Zn4ZrP2As2 (P4/mmm)

The formula and the starting structure were drawn at random, so another structure may well be more stable.

The geometry is from PBE (VASP, 500 eV cutoff) under symmetry constraints. Values from the machine-learned potential PET-MAD-S 1.6 follow a separate relaxation.

Computing times, on virtual CPUs of a shared server
Method | k-points | One run
PBE (VASP) | 8×8×3 | 3 min on 1 CPU
r2SCAN (VASP) | 8×8×3 | 9.7 min on 2 CPUs
PET-MAD-S 1.6 | n/a | under 1 s on 1 CPU
One run is the wall time to compute the 9-atom cell from scratch, at fixed geometry with those k-points, plus any analysis of its bands, orbitals and charges, which differs between methods.

The density of states is a broadened average over interpolated bands, and can be 20% or more from the value at the Fermi level itself. The formation energy's elemental references include orthorhombic P.

{"space_group": "P4/mmm (No. 123)", "abc_angstrom": [3.971, 3.971, 11.49], "angles": [90, 90, 90], "sites": [["P", "2h", 0.5, 0.5, 0.2657], ["Zn", "4i", 0, 0.5, 0.1522], ["As", "1b", 0, 0, 0.5], ["As", "1a", 0, 0, 0], ["Zr", "1d", 0.5, 0.5, 0.5]]}

Method | Formation energy (eV/atom) | Bulk modulus (GPa) | Density of states within 0.4 eV of E_F (states/eV per atom) | Shear modulus (GPa)
PBE | −0.285 | 76 | 0.17 | 36
PET-MAD-S 1.6 | −0.397 | 81 | n/a | 43

At 0 K, PBE finds no imaginary vibration at the zone centre, though PET-MAD-S 1.6 finds a vibration that is very soft or unstable.